Relaxed structures: P63/mmc Tm(0001) on P63/mmc Lu(0001)

1 cell of Tm(0001) on 1 of Lu(0001), with [1-210] along [11-20]; the film is strained by −1.4% and −1.4% in the plane and +1.2% along its normal. The learned potential PET-MAD placed the film on the substrate, for up to three pairs of terminations. DFT then relaxed up to 6 Å on each side of the interface, with the rest of the substrate held and the rest of the film rigid, and the same atoms of each slab alone.

The interface (Lu5Tm5), relaxed in r2SCAN+rVV10:
10
Lattice="3.4998 0 0 -1.7499 3.0309 0 0 0 38.4" pbc="T T F"
Lu 1.747 1 6.612
Lu -0.003 2.021 9.237
Lu 1.75 1.01 11.951
Lu 0.002 2.024 14.694
Lu 1.751 1.017 17.424
Tm 0.006 2.027 20.171
Tm 1.749 1.022 22.936
Tm 0.002 2.032 25.692
Tm 1.754 1.02 28.625
Tm 0.014 2.026 31.441

The slab of P63/mmc Lu(0001) alone (Lu5), relaxed in r2SCAN+rVV10:
5
Lattice="3.4998 0 0 -1.7499 3.0309 0 0 0 24" pbc="T T F"
Lu 1.747 1 6.658
Lu -0.003 2.021 9.284
Lu 1.75 1.01 11.997
Lu -0.002 2.026 14.728
Lu 1.755 1.012 17.413

The strained slab of P63/mmc Tm(0001) alone (Tm5), relaxed in r2SCAN+rVV10:
5
Lattice="3.4998 0 0 -1.7499 3.0309 0 0 0 25.6" pbc="T T F"
Tm -0.018 2.042 7.288
Tm 1.758 1.019 10.022
Tm 0.009 2.031 12.803
Tm 1.761 1.02 15.736
Tm 0.021 2.025 18.552
